Relaxed point defects in Sb16Se21S3 (P-1)

Each is one defect in a periodic cell, named by the atoms that it adds and removes. Nearby atoms may have rearranged, and its site needn't be the most stable one. Unless it was free, the lattice is the bulk crystal's, which may come from another functional.

One Se vacancy (S6Sb32Se41), relaxed in r2SCAN+rVV10:
79
Lattice="14.0461 -0.0598 -0.0015 -5.0119 13.1232 -0.0068 4.5357 6.5214 11.9805" pbc="T T T"
Sb -1.443 4.591 0.325
Sb 10.349 1.241 0.363
Sb 0.822 7.846 0.381
Sb 3.071 11.142 0.363
S 2.768 1.691 0.538
Se 5.191 4.827 0.599
Se 7.472 8.07 0.622
Se 9.723 11.384 0.617
Se 10.338 3.645 1.495
Se 0.844 10.3 1.532
Se 3.059 13.539 1.55
Se -1.453 7.009 1.554
Sb 14.305 1.029 1.698
Sb 2.464 4.269 1.687
Sb 4.712 7.585 1.742
Sb 7.064 10.829 1.706
Se 13.888 3.668 2.489
Se 2.113 6.961 2.526
Se 4.396 10.248 2.496
Se 6.655 13.474 2.479
Se 5.69 2.075 3.489
Se 8.002 5.377 3.478
Se -1.544 11.834 3.535
S 10.322 8.565 3.642
Sb 8.24 2.714 4.204
Sb 10.658 5.988 4.285
Sb 12.847 9.178 4.26
Sb 1.135 12.463 4.277
Se 6.749 8.619 4.432
Se -2.803 15.203 4.392
Se 4.434 5.329 4.527
Se 8.986 11.862 4.462
Se 11.167 3.137 5.219
Se 1.531 9.807 5.317
Se 3.81 13.091 5.286
S 13.225 6.494 5.473
Sb 8.99 9.411 5.646
Sb 11.165 12.855 5.627
Sb 6.705 6.232 5.653
Sb -0.55 16.043 5.689
Sb 4.549 10.133 6.346
Sb 6.899 13.282 6.315
Sb 2.334 6.749 6.397
Sb 13.668 3.662 6.54
S 0.341 13.083 6.53
Se 9.75 6.52 6.649
Se 2.452 16.41 6.611
Se 12.053 9.771 6.705
Se 4.559 7.726 7.532
Se 9.067 14.266 7.48
Se 16.252 4.401 7.642
Se 6.806 10.928 7.557
Sb 2.905 13.752 7.625
Sb 12.456 7.299 7.656
Sb 0.845 10.513 7.734
Sb 5.751 16.861 7.689
S 3.293 11.072 8.339
Se 15.081 7.776 8.478
Se 5.585 14.25 8.451
Se 9.174 9.283 9.449
Se 11.46 12.599 9.419
Se 6.92 6.074 9.457
Se -0.317 15.909 9.458
Sb 6.539 8.713 10.231
Sb 8.857 11.977 10.208
Sb -0.748 18.537 10.226
Sb 11.116 15.283 10.259
Se 10.535 5.976 10.364
Se 12.715 9.248 10.425
Se 15.017 12.57 10.397
Se 3.25 15.911 10.413
Se 3.825 8.19 11.329
Se 6.111 11.481 11.324
Se 8.394 14.689 11.334
S 10.807 17.862 11.411
Sb 10.493 8.386 11.583
Sb 12.742 11.712 11.566
Sb 15.049 14.98 11.614
Sb 3.266 18.302 11.56

One Se vacancy (S6Sb32Se41, charge +1, atomic moments summing to 0.5 μB), loosely relaxed in r2SCAN+rVV10:
79
Lattice="14.0461 -0.0598 -0.0015 -5.0119 13.1232 -0.0068 4.5357 6.5214 11.9805" pbc="T T T"
Sb -1.472 4.62 0.34
Sb 10.324 1.254 0.389
Sb 0.803 7.879 0.383
Sb 3.063 11.155 0.39
S 2.758 1.723 0.477
Se 5.149 4.863 0.576
Se 7.438 8.101 0.647
Se 9.71 11.401 0.622
Se 10.307 3.663 1.517
Se -1.481 7.037 1.549
Se 0.827 10.322 1.543
Se 3.032 13.577 1.541
Sb 14.258 1.022 1.693
Sb 2.425 4.295 1.665
Sb 4.69 7.589 1.742
Sb 7.032 10.832 1.741
Se 13.854 3.674 2.496
Se 2.084 6.976 2.527
Se 4.383 10.262 2.535
Se 6.644 13.509 2.515
Se 5.705 2.049 3.481
Se 8.049 5.336 3.507
Se -1.508 11.885 3.501
S 10.409 8.549 3.626
Sb 8.316 2.697 4.207
Sb 12.8 9.113 4.241
Sb 1.109 12.567 4.224
Se 4.482 5.31 4.441
Sb 10.76 5.805 4.357
Se -2.813 15.218 4.381
Se 6.868 8.644 4.503
Se 9.015 11.842 4.487
Se 3.859 13.082 5.347
Se 11.092 3.179 5.353
S 13.222 6.523 5.445
Se 1.77 9.732 5.381
Sb 9.142 9.386 5.602
Sb 11.216 12.788 5.617
Sb 6.732 6.222 5.656
Sb -0.605 16.073 5.654
Sb 14.119 3.527 6.299
Sb 2.321 6.751 6.334
Sb 4.245 10.204 6.341
Sb 6.866 13.253 6.509
S 0.4 13.002 6.558
Se 2.494 16.353 6.629
Se 9.764 6.51 6.651
Se 12.195 9.82 6.671
Se 4.517 7.701 7.423
Se 16.374 4.314 7.546
Se 9.116 14.273 7.464
Sb 0.755 10.413 7.745
Sb 2.858 13.684 7.668
Sb 12.495 7.064 7.756
Sb 5.251 16.89 7.767
Se 15.099 7.648 8.486
S 3.317 11.057 8.451
Se 7.861 17.515 8.483
Se 5.55 14.262 8.553
Se 9.12 9.357 9.372
Se 11.439 12.628 9.425
Se 6.882 6.099 9.451
Se -0.335 15.915 9.471
Sb 6.477 8.748 10.203
Sb 8.851 12.031 10.186
Sb -0.747 18.559 10.243
Sb 11.089 15.325 10.28
Se 10.483 6.018 10.381
Se 12.72 9.295 10.395
Se 15 12.572 10.395
Se 3.208 15.942 10.441
Se 3.811 8.201 11.32
Se 6.061 11.51 11.313
Se 8.366 14.742 11.358
S 10.774 17.882 11.447
Sb 10.452 8.452 11.505
Sb 12.728 11.723 11.571
Sb 15.014 14.979 11.626
Sb 3.209 18.346 11.582

As in place of one Se atom (AsS6Sb32Se41, charge +1), loosely relaxed in r2SCAN+rVV10:
80
Lattice="14.0461 -0.0598 -0.0015 -5.0119 13.1232 -0.0068 4.5357 6.5214 11.9805" pbc="T T T"
Sb 10.319 1.27 0.39
Sb -1.465 4.614 0.371
Sb 0.839 7.84 0.389
Sb 3.104 11.127 0.366
S 2.795 1.679 0.57
Se 5.203 4.835 0.648
Se 7.46 8.095 0.662
Se 9.722 11.396 0.656
Se 10.328 3.673 1.548
Se 0.848 10.294 1.521
Se 3.043 13.56 1.54
Se -1.459 7.019 1.575
Sb 14.31 1.02 1.726
Sb 7.026 10.838 1.739
Sb 2.487 4.253 1.757
Sb 4.701 7.606 1.787
Se 13.899 3.665 2.525
Se 4.374 10.271 2.536
Se 6.651 13.497 2.495
Se 2.101 6.956 2.553
Se -1.58 11.854 3.447
Se 5.722 2.118 3.464
Se 8.022 5.391 3.533
S 10.25 8.511 3.649
Sb 8.295 2.728 4.228
Sb 1.095 12.526 4.202
Sb 10.705 5.853 4.285
Sb 12.867 9.114 4.26
Se 4.46 5.383 4.494
Se 9.026 11.828 4.501
Se -2.759 15.207 4.477
Se 6.69 8.689 4.564
Se 11.094 3.238 5.289
Se 1.441 9.816 5.28
Se 3.726 13.041 5.301
S 13.235 6.566 5.437
Sb 9.074 9.381 5.607
Sb 6.667 6.255 5.699
Sb 11.475 12.731 5.674
Sb -0.513 16.083 5.656
Sb 7.234 13.264 6.049
Sb 14.197 3.557 6.308
Sb 2.394 6.862 6.344
Sb 4.503 10.257 6.37
S 0.176 13.101 6.438
Se 11.951 9.796 6.612
Se 2.501 16.381 6.644
Se 9.795 6.416 6.72
Se 9.131 14.317 7.529
Se 16.39 4.432 7.572
Se 4.559 7.784 7.561
Sb 5.246 17.061 7.628
Sb 0.613 10.431 7.673
Sb 2.902 13.54 7.707
Sb 12.549 7.105 7.75
As 6.518 11.493 7.874
S 3.099 10.99 8.342
Se 15.107 7.756 8.483
Se 7.854 17.577 8.45
Se 5.501 13.597 8.579
Se 9.151 9.339 9.426
Se 6.909 6.078 9.492
Se 11.467 12.624 9.457
Se -0.321 15.914 9.479
Sb 6.528 8.728 10.286
Sb 8.866 11.977 10.257
Sb 11.118 15.317 10.303
Sb -0.712 18.562 10.276
Se 10.5 6.004 10.38
Se 12.719 9.288 10.445
Se 15.018 12.561 10.431
Se 3.258 15.882 10.4
Se 3.851 8.182 11.359
Se 6.14 11.465 11.402
Se 8.377 14.73 11.387
S 10.769 17.889 11.451
Sb 10.478 8.432 11.568
Sb 12.728 11.734 11.611
Sb 15.056 14.963 11.62
Sb 3.264 18.265 11.582

As in place of one Se atom (AsS6Sb32Se41, atomic moments summing to 0.6 μB), loosely relaxed in r2SCAN+rVV10:
80
Lattice="14.0461 -0.0598 -0.0015 -5.0119 13.1232 -0.0068 4.5357 6.5214 11.9805" pbc="T T T"
Sb -1.454 4.618 0.325
Sb 3.09 11.148 0.347
Sb 10.34 1.267 0.363
Sb 0.82 7.871 0.379
S 2.779 1.71 0.533
Se 5.189 4.855 0.604
Se 9.731 11.403 0.637
Se 7.455 8.109 0.651
Se 10.336 3.669 1.508
Se -1.461 7.023 1.548
Se 0.848 10.312 1.52
Se 3.069 13.56 1.538
Sb 14.286 1.037 1.71
Sb 2.455 4.275 1.69
Sb 7.036 10.833 1.731
Sb 4.708 7.603 1.762
Se 13.88 3.684 2.488
Se 2.098 6.973 2.522
Se 4.389 10.266 2.511
Se 6.651 13.508 2.487
Se 5.732 2.037 3.476
Se 7.991 5.348 3.472
Se -1.491 11.894 3.482
S 10.29 8.571 3.616
Sb 8.307 2.712 4.238
Sb 1.142 12.458 4.239
Sb 10.65 5.986 4.309
Sb 12.808 9.151 4.289
Se -2.812 15.215 4.342
Se 4.43 5.323 4.471
Se 6.75 8.612 4.463
Se 9.017 11.883 4.452
Se 11.121 3.208 5.31
Se 1.52 9.751 5.305
Se 3.856 13.053 5.305
S 13.204 6.529 5.418
Sb 6.736 6.208 5.649
Sb 9.038 9.415 5.644
Sb 11.233 12.776 5.593
Sb -0.59 16.057 5.606
Sb 14.055 3.575 6.335
Sb 2.36 6.795 6.339
Sb 4.532 10.155 6.347
Sb 6.89 13.352 6.315
S 0.393 13.014 6.533
Se 9.673 6.557 6.639
Se 11.994 9.868 6.64
Se 2.425 16.379 6.613
Se 4.533 7.723 7.54
Se 6.793 10.983 7.547
Se 9.119 14.284 7.489
Se 16.356 4.361 7.557
Sb 2.873 13.625 7.639
Sb 12.535 6.963 7.747
Sb 0.701 10.446 7.673
Sb 5.385 16.83 7.74
S 3.228 11.036 8.335
Se 15.072 7.676 8.475
Se 5.568 14.233 8.48
As 7.87 17.524 8.587
Se 11.47 12.629 9.434
Se 6.92 6.092 9.47
Se 9.178 9.318 9.455
Se -0.318 15.92 9.466
Sb 6.537 8.757 10.24
Sb 8.872 11.988 10.206
Sb 11.109 15.314 10.281
Sb -0.708 18.565 10.255
Se 10.509 6.027 10.404
Se 12.716 9.286 10.421
Se 15.023 12.578 10.392
Se 3.233 15.935 10.429
Se 3.838 8.196 11.327
Se 6.115 11.492 11.317
Se 8.39 14.725 11.36
S 10.789 17.889 11.439
Sb 10.493 8.439 11.604
Sb 12.75 11.713 11.577
Sb 15.038 14.977 11.619
Sb 3.242 18.322 11.593

As in place of one Se atom (AsS6Sb32Se41, charge -1), relaxed in r2SCAN+rVV10:
80
Lattice="14.0461 -0.0598 -0.0015 -5.0119 13.1232 -0.0068 4.5357 6.5214 11.9805" pbc="T T T"
Sb -1.449 4.604 0.302
Sb 3.104 11.134 0.323
Sb 10.348 1.256 0.35
Sb 0.838 7.85 0.375
S 2.805 1.69 0.529
Se 5.204 4.847 0.603
Se 7.453 8.1 0.649
Se 9.721 11.39 0.647
Se 10.362 3.651 1.508
Se -1.444 6.986 1.541
Se 0.878 10.294 1.514
Se 3.095 13.537 1.536
Sb 14.3 1.013 1.712
Sb 2.464 4.264 1.703
Sb 7.044 10.821 1.728
Sb 4.721 7.598 1.768
Se 13.89 3.668 2.476
Se 2.104 6.957 2.527
Se 4.389 10.257 2.493
Se 6.668 13.5 2.476
Se -1.477 11.893 3.449
Se 5.749 2.036 3.458
Se 8.027 5.327 3.463
S 10.334 8.547 3.594
Sb 8.35 2.7 4.244
Sb 1.135 12.467 4.227
Sb 10.71 5.965 4.318
Sb 12.859 9.142 4.272
Se 6.747 8.601 4.421
Se 9.048 11.866 4.426
Se -2.811 15.236 4.379
Se 4.432 5.327 4.451
Se 1.548 9.774 5.342
Se 3.878 13.026 5.32
Se 11.1 3.227 5.363
S 13.16 6.564 5.474
Sb 6.709 6.212 5.591
Sb 9.074 9.417 5.6
Sb 11.265 12.743 5.586
Sb -0.564 16.057 5.585
Sb 14.1 3.55 6.429
Sb 2.284 6.853 6.423
Sb 4.518 10.176 6.407
Sb 6.897 13.342 6.35
S 0.376 13.04 6.504
Se 9.689 6.549 6.635
Se 2.469 16.362 6.607
As 11.993 9.868 6.658
Se 4.528 7.705 7.548
Se 6.875 10.96 7.523
Se 9.164 14.221 7.499
Se 16.38 4.382 7.599
Sb 0.511 10.481 7.633
Sb 12.336 7.317 7.696
Sb 2.932 13.557 7.679
Sb 5.283 16.873 7.776
S 3.296 11.057 8.379
Se 14.995 7.746 8.488
Se 5.578 14.228 8.495
Se 7.816 17.502 8.546
Se 11.488 12.619 9.446
Se 6.928 6.065 9.487
Se 9.193 9.307 9.469
Se -0.305 15.9 9.481
Sb 6.539 8.737 10.239
Sb 8.873 11.982 10.203
Sb 11.115 15.313 10.273
Sb -0.696 18.551 10.251
Se 10.486 6.025 10.424
Se 15.028 12.571 10.408
Se 12.721 9.278 10.469
Se 3.238 15.914 10.454
Se 3.866 8.17 11.322
Se 6.141 11.47 11.317
Se 8.394 14.711 11.36
S 10.792 17.876 11.435
Sb 10.472 8.436 11.632
Sb 12.746 11.727 11.603
Sb 15.047 14.957 11.64
Sb 3.246 18.306 11.622

P in place of one Se atom (PS6Sb32Se41, charge -1), relaxed in r2SCAN+rVV10:
80
Lattice="14.0461 -0.0598 -0.0015 -5.0119 13.1232 -0.0068 4.5357 6.5214 11.9805" pbc="T T T"
Sb -1.45 4.602 0.308
Sb 3.109 11.134 0.327
Sb 10.361 1.249 0.352
Sb 0.84 7.848 0.37
S 2.802 1.689 0.532
Se 5.211 4.847 0.605
Se 9.724 11.391 0.649
Se 7.451 8.099 0.652
Se 10.359 3.648 1.505
Se -1.441 6.987 1.542
Se 0.879 10.291 1.511
Se 3.1 13.539 1.534
Sb 14.301 1.007 1.723
Sb 2.471 4.271 1.705
Sb 7.047 10.823 1.731
Sb 4.717 7.588 1.77
Se 13.899 3.668 2.477
Se 2.102 6.959 2.529
Se 4.392 10.252 2.494
Se 6.663 13.499 2.489
Se 5.741 2.041 3.449
Se 8.024 5.338 3.454
Se -1.483 11.866 3.46
S 10.355 8.554 3.611
Sb 8.34 2.707 4.24
Sb 1.132 12.473 4.217
Sb 10.708 5.962 4.314
Sb 12.889 9.117 4.27
Se 6.778 8.617 4.434
Se 9.041 11.866 4.428
Se -2.811 15.2 4.399
Se 4.436 5.327 4.463
Se 1.56 9.785 5.331
Se 3.862 13.037 5.321
Se 11.09 3.227 5.365
S 13.161 6.552 5.463
Sb 6.725 6.203 5.598
Sb 9.071 9.424 5.603
Sb 11.269 12.726 5.588
Sb -0.549 16.047 5.591
Sb 14.092 3.55 6.445
Sb 2.288 6.856 6.42
Sb 4.507 10.19 6.431
Sb 6.899 13.342 6.358
S 0.345 13.047 6.483
Se 9.684 6.556 6.627
P 12.077 9.803 6.573
Se 2.447 16.381 6.595
Se 6.874 10.964 7.534
Se 9.154 14.221 7.515
Se 16.375 4.388 7.605
Se 4.525 7.712 7.554
Sb 14.473 10.414 7.584
Sb 12.329 7.377 7.658
Sb 2.928 13.542 7.689
Sb 5.285 16.888 7.78
S 3.285 11.07 8.393
Se 14.982 7.757 8.474
Se 5.565 14.232 8.496
Se 7.805 17.519 8.549
Se 11.486 12.615 9.445
Se 6.925 6.062 9.495
Se 9.2 9.306 9.46
Se -0.301 15.904 9.487
Sb 6.546 8.735 10.238
Sb 8.872 11.977 10.207
Sb 11.123 15.313 10.273
Sb -0.699 18.553 10.257
Se 10.488 6.025 10.425
Se 15.035 12.573 10.415
Se 12.718 9.281 10.455
Se 3.234 15.914 10.455
Se 3.875 8.175 11.33
Se 6.138 11.465 11.322
Se 8.397 14.711 11.365
S 10.786 17.874 11.437
Sb 10.473 8.436 11.627
Sb 12.75 11.726 11.597
Sb 3.254 18.305 11.627
Sb 15.047 14.953 11.65

P in place of one Se atom (PS6Sb32Se41, charge +1), loosely relaxed in r2SCAN+rVV10:
80
Lattice="14.0461 -0.0598 -0.0015 -5.0119 13.1232 -0.0068 4.5357 6.5214 11.9805" pbc="T T T"
Sb 10.32 1.267 0.397
Sb -1.477 4.619 0.367
Sb 0.835 7.845 0.393
Sb 3.109 11.132 0.377
S 2.788 1.685 0.546
Se 5.193 4.839 0.62
Se 9.727 11.391 0.648
Se 7.459 8.1 0.653
Se 10.325 3.673 1.549
Se 0.847 10.295 1.523
Se 3.044 13.564 1.547
Se -1.463 7.022 1.574
Sb 14.308 1.014 1.718
Sb 2.494 4.254 1.743
Sb 7.03 10.843 1.738
Sb 4.7 7.598 1.775
Se 13.903 3.663 2.506
Se 2.103 6.952 2.55
Se 4.381 10.264 2.538
Se 6.654 13.503 2.507
Se 5.717 2.107 3.468
Se 8.026 5.395 3.539
Se -1.562 11.855 3.469
S 10.27 8.511 3.654
Sb 8.286 2.739 4.226
Sb 1.106 12.522 4.219
Sb 10.716 5.853 4.287
Sb 12.892 9.113 4.269
Se 4.465 5.379 4.494
Se 9.025 11.829 4.528
Se -2.767 15.2 4.469
Se 6.706 8.699 4.573
Se 11.089 3.235 5.294
Se 1.467 9.806 5.294
Se 3.745 13.044 5.314
S 13.248 6.554 5.442
Sb 9.088 9.368 5.615
Sb 6.661 6.268 5.708
Sb 11.433 12.736 5.677
Sb -0.521 16.081 5.66
Sb 7.185 13.25 6.091
Sb 14.184 3.552 6.306
Sb 2.403 6.863 6.342
Sb 4.534 10.305 6.413
S 0.218 13.094 6.468
Se 11.973 9.787 6.621
Se 2.496 16.382 6.644
Se 9.802 6.418 6.722
Se 9.128 14.303 7.525
Se 16.386 4.422 7.563
Se 4.568 7.782 7.561
Sb 5.246 17.068 7.633
Sb 0.623 10.418 7.685
Sb 2.86 13.554 7.695
Sb 12.561 7.095 7.756
P 6.474 11.55 7.846
S 3.103 11.002 8.362
Se 15.12 7.742 8.488
Se 7.855 17.562 8.459
Se 5.526 13.517 8.57
Se 9.145 9.346 9.404
Se 11.456 12.626 9.445
Se 6.904 6.075 9.485
Se -0.32 15.917 9.479
Sb 8.838 11.981 10.231
Sb 6.52 8.738 10.26
Sb 11.115 15.316 10.292
Sb -0.711 18.568 10.271
Se 10.501 6.005 10.379
Se 12.714 9.286 10.438
Se 15.012 12.56 10.431
Se 3.258 15.883 10.4
Se 3.852 8.187 11.352
Se 6.137 11.461 11.388
Se 8.375 14.735 11.38
Sb 10.46 8.44 11.55
S 10.765 17.888 11.454
Sb 12.71 11.735 11.596
Sb 15.053 14.964 11.616
Sb 3.262 18.271 11.576

P in place of one Se atom (PS6Sb32Se41, atomic moments summing to 0.6 μB), relaxed in r2SCAN+rVV10:
80
Lattice="14.0461 -0.0598 -0.0015 -5.0119 13.1232 -0.0068 4.5357 6.5214 11.9805" pbc="T T T"
Sb -1.464 4.626 0.32
Sb 10.343 1.269 0.374
Sb 0.84 7.879 0.396
Sb 3.093 11.169 0.352
S 2.787 1.723 0.547
Se 5.195 4.87 0.618
Se 7.462 8.113 0.662
Se 9.732 11.412 0.66
Se 10.338 3.673 1.516
Se -1.454 7.01 1.55
Se 0.867 10.33 1.536
Se 3.076 13.568 1.556
Sb 14.287 1.042 1.725
Sb 2.459 4.286 1.704
Sb 7.034 10.84 1.745
Sb 4.715 7.616 1.777
Se 13.887 3.688 2.495
Se 2.106 6.981 2.544
Se 4.388 10.28 2.516
Se 6.654 13.515 2.499
Se 5.717 2.026 3.497
Se 7.996 5.34 3.49
Se -1.504 11.853 3.54
S 10.324 8.568 3.633
Sb 8.321 2.689 4.257
Sb 10.651 5.964 4.27
Sb 12.854 9.107 4.277
Sb 1.131 12.453 4.268
Se -2.822 15.179 4.449
Se 4.436 5.315 4.496
Se 6.761 8.62 4.464
Se 9.018 11.875 4.462
Se 11.071 3.226 5.335
Se 3.848 13.036 5.344
S 13.211 6.49 5.356
Se 1.548 9.766 5.359
Sb 6.707 6.212 5.647
Sb 9.032 9.441 5.639
Sb 11.228 12.722 5.647
Sb -0.559 16.037 5.649
Sb 14.124 3.547 6.347
Sb 2.31 6.824 6.378
Sb 4.49 10.195 6.44
Sb 6.879 13.362 6.355
S 0.346 13.009 6.545
Se 9.718 6.538 6.64
P 12.084 9.731 6.635
Se 2.453 16.386 6.626
Se 6.86 10.987 7.544
Se 9.116 14.29 7.541
Se 16.358 4.367 7.583
Sb 12.411 7.204 7.555
Se 4.49 7.718 7.579
Sb 14.489 10.361 7.64
Sb 2.901 13.521 7.72
Sb 5.231 16.866 7.736
S 3.286 11.065 8.422
Se 14.961 7.685 8.471
Se 5.562 14.247 8.504
Se 7.796 17.563 8.485
Se 11.475 12.638 9.443
Se 6.929 6.098 9.498
Se 9.185 9.327 9.473
Se -0.303 15.925 9.492
Sb 8.862 12.001 10.221
Sb 6.543 8.757 10.25
Sb 11.131 15.331 10.289
Sb -0.697 18.578 10.276
Se 10.507 6.044 10.418
Se 12.716 9.286 10.443
Se 15.033 12.588 10.424
Se 3.24 15.946 10.465
Se 3.853 8.19 11.338
Se 6.126 11.502 11.334
Se 8.392 14.733 11.376
S 10.798 17.894 11.449
Sb 10.483 8.446 11.625
Sb 12.739 11.735 11.588
Sb 3.258 18.332 11.625
Sb 15.044 14.979 11.652

P in place of one Se atom (PS6Sb32Se41, charge +3), relaxed in r2SCAN+rVV10:
80
Lattice="14.0461 -0.0598 -0.0015 -5.0119 13.1232 -0.0068 4.5357 6.5214 11.9805" pbc="T T T"
Sb 10.296 1.286 0.324
Sb -1.465 4.594 0.309
Sb 0.828 7.876 0.32
Sb 3.076 11.159 0.312
S 2.832 1.697 0.468
Se 7.455 8.048 0.54
Se 5.17 4.876 0.587
Se 9.791 11.339 0.563
Se 10.372 3.648 1.525
Se -1.431 6.996 1.53
Se 0.872 10.289 1.516
Se 3.092 13.536 1.547
Sb 14.339 1.001 1.684
Sb 2.525 4.274 1.709
Sb 4.754 7.563 1.748
Sb 7.059 10.791 1.692
Se 13.923 3.617 2.441
Se 4.443 10.256 2.444
Se 6.71 13.453 2.407
Se 2.137 6.945 2.47
Se 5.736 2.015 3.45
Se 8.042 5.377 3.465
Se -1.526 11.71 3.74
Sb -1.073 9.027 3.846
S 10.476 8.641 3.866
Sb 8.356 2.706 4.214
Sb 10.661 6.101 4.331
Sb 1.052 12.435 4.26
Se 6.767 8.647 4.434
Se -2.819 15.146 4.404
Se 4.471 5.3 4.454
Se 8.97 11.886 4.469
Se 1.47 9.687 5.28
Se 3.874 13.026 5.31
Se 11.107 3.203 5.363
S 13.205 6.746 5.414
Sb 6.738 6.233 5.61
Sb -0.541 16.009 5.595
Sb 11.011 12.82 5.821
Sb 8.791 9.711 5.93
Sb 4.565 10.069 6.218
Sb 14.215 3.557 6.251
Sb 2.389 6.78 6.338
Sb 6.681 13.537 6.261
S 0.412 13.016 6.563
Se 2.502 16.348 6.622
Se 9.754 6.512 6.722
Se 16.429 4.324 7.543
Se 4.593 7.689 7.49
Se 6.754 10.998 7.486
Se 9.075 14.346 7.466
Sb 2.839 13.629 7.623
Sb 0.847 10.35 7.712
Sb 5.173 16.932 7.72
Sb 12.5 7.078 7.763
P 10.952 10.457 8.077
S 3.226 10.95 8.29
Se 7.863 17.64 8.422
Se 15.159 7.637 8.499
Se 5.544 14.246 8.499
Se 11.45 12.353 9.286
Se 6.999 6.083 9.441
Se 9.364 9.412 9.381
Se -0.29 15.855 9.422
Sb -0.538 18.485 10.136
Sb 6.351 8.713 10.274
Sb 8.696 12.107 10.288
Sb 11.087 15.539 10.282
Se 10.534 6.024 10.435
Se 15.047 12.523 10.393
Se 12.852 9.167 10.501
Se 3.24 15.925 10.453
Se 3.903 8.14 11.255
Se 6.138 11.458 11.306
Se 8.405 14.731 11.328
S 10.835 17.841 11.343
Sb 12.819 11.624 11.569
Sb 15.021 14.962 11.615
Sb 3.234 18.319 11.627
Sb 10.598 8.394 11.65

P in place of one Se atom (PS6Sb32Se41, charge +2, atomic moments summing to 0.6 μB), loosely relaxed in r2SCAN+rVV10:
80
Lattice="14.0461 -0.0598 -0.0015 -5.0119 13.1232 -0.0068 4.5357 6.5214 11.9805" pbc="T T T"
Sb 3.116 11.115 0.316
Sb 10.334 1.237 0.357
Sb -1.518 4.598 0.352
Sb 0.782 7.803 0.367
S 2.743 1.656 0.572
Se 5.143 4.824 0.643
Se 9.701 11.324 0.646
Se 7.41 8.052 0.652
Se 0.838 10.284 1.444
Se 10.276 3.639 1.516
Se 3.041 13.535 1.504
Se -1.525 6.977 1.568
Sb 14.235 0.993 1.731
Sb 2.418 4.217 1.709
Sb 6.982 10.816 1.717
Sb 4.654 7.555 1.759
Se 13.838 3.616 2.514
Se 2.057 6.926 2.527
Se 4.345 10.244 2.498
Se 6.597 13.48 2.504
Se -1.43 11.889 3.426
Se 5.773 2.155 3.461
Se 8.103 5.436 3.516
Sb -0.725 9.31 4.035
Sb 8.392 2.815 4.198
Sb 1.231 12.678 4.171
Sb 10.891 5.935 4.434
Se 6.747 8.664 4.449
S 10.661 8.752 4.388
Se 4.509 5.327 4.494
Se 8.953 11.886 4.531
Se -2.765 15.112 4.473
Se 1.707 9.811 5.213
S 13.35 6.467 5.346
Se 3.857 13.11 5.32
Se 11.124 3.249 5.403
Sb 6.754 6.237 5.645
Sb 11.313 12.601 5.598
Sb -0.535 16.009 5.675
P 11.751 9.509 6.05
Sb 8.571 9.743 6.013
Sb 14.19 3.563 6.331
Sb 2.466 6.769 6.264
Sb 4.52 10.16 6.287
S 0.355 13.105 6.44
Sb 6.813 13.559 6.389
Se 2.542 16.423 6.636
Se 9.846 6.466 6.77
Se 16.43 4.388 7.55
Se 4.567 7.757 7.523
Sb 12.537 7.191 7.553
Sb 0.877 10.397 7.625
Se 6.707 11.064 7.596
Sb 2.847 13.759 7.635
Se 9.078 14.347 7.582
Sb 5.236 17.017 7.822
S 3.196 11.019 8.32
Se 15.157 7.728 8.401
Se 5.478 14.251 8.534
Se 7.886 17.675 8.473
Se 11.415 12.582 9.417
Se -0.361 15.86 9.449
Se 6.878 6.048 9.479
Se 9.134 9.289 9.497
Sb 8.834 11.951 10.249
Sb 6.512 8.699 10.279
Sb 11.073 15.249 10.283
Sb -0.74 18.518 10.28
Se 10.465 5.987 10.404
Se 12.682 9.23 10.359
Se 14.99 12.499 10.38
Se 3.185 15.881 10.439
Se 3.808 8.128 11.349
Se 6.07 11.442 11.353
Se 8.333 14.696 11.368
S 10.724 17.867 11.435
Sb 12.719 11.66 11.548
Sb 10.507 8.381 11.611
Sb 14.973 14.926 11.595
Sb 3.2 18.278 11.596

Cu in place of one Sb atom (CuS6Sb31Se42, charge -2), relaxed in r2SCAN+rVV10:
80
Lattice="14.0461 -0.0598 -0.0015 -5.0119 13.1232 -0.0068 4.5357 6.5214 11.9805" pbc="T T T"
Sb 3.13 11.109 0.334
Sb 10.281 1.329 0.387
S 2.842 1.648 0.441
Sb 0.727 7.889 0.413
Se 5.238 4.812 0.586
Se 9.777 11.357 0.615
Se 7.518 8.057 0.664
Cu 11.978 4.994 0.88
Se 0.906 10.31 1.523
Se 3.074 13.482 1.539
Se 10.126 3.585 1.636
Sb 2.301 4.284 1.639
Sb 14.206 1.17 1.659
Se -1.448 7.269 1.695
Sb 4.747 7.531 1.704
Sb 7.096 10.818 1.675
Se 13.724 3.785 2.122
Se 2.103 6.924 2.502
Se 4.443 10.216 2.467
Se 6.676 13.519 2.467
Se 5.721 2.034 3.438
Se 7.996 5.35 3.508
Se -1.499 11.93 3.451
S 10.3 8.598 3.648
Sb 8.379 2.739 4.178
Sb 12.794 9.12 4.244
Sb 1.108 12.493 4.208
Sb 10.685 5.973 4.306
Se 9.033 11.883 4.449
Se -2.84 15.246 4.385
Se 4.453 5.311 4.465
Se 6.778 8.6 4.451
Se 11.044 3.269 5.312
Se 1.57 9.752 5.33
Se 3.879 13.03 5.335
S 13.15 6.596 5.409
Sb 11.255 12.773 5.594
Sb -0.549 16.029 5.597
Sb 6.697 6.216 5.663
Sb 9.026 9.465 5.66
Sb 14.179 3.513 6.303
Sb 2.333 6.81 6.34
Sb 4.481 10.201 6.304
Sb 6.861 13.388 6.327
S 0.378 13.036 6.505
Se 9.706 6.558 6.646
Se 2.459 16.359 6.617
Se 12.011 9.871 6.661
Se 4.525 7.715 7.491
Se 6.803 11.012 7.503
Se 9.141 14.284 7.512
Se 16.379 4.349 7.565
Sb 12.422 7.135 7.721
Sb 0.737 10.451 7.697
Sb 2.883 13.642 7.663
Sb 5.201 16.923 7.731
S 3.261 11.026 8.336
Se 7.82 17.564 8.435
Se 15.054 7.687 8.458
Se 5.553 14.283 8.466
Se 6.93 6.033 9.427
Se 9.215 9.303 9.414
Se 11.642 12.566 9.423
Se -0.214 15.756 9.436
Sb 6.535 8.73 10.192
Sb 8.839 11.956 10.226
Sb 11.282 15.151 10.218
Sb -0.719 18.558 10.274
Se 10.515 6.01 10.411
Se 12.732 9.237 10.437
Se 3.273 15.909 10.447
Se 15.361 12.324 10.773
Se 3.886 8.112 11.197
Se 6.196 11.445 11.183
Se 8.444 14.675 11.326
S 10.837 17.863 11.409
Sb 10.441 8.437 11.582
Sb 12.84 11.635 11.645
Sb 3.206 18.347 11.564
Sb 15.113 14.909 11.666
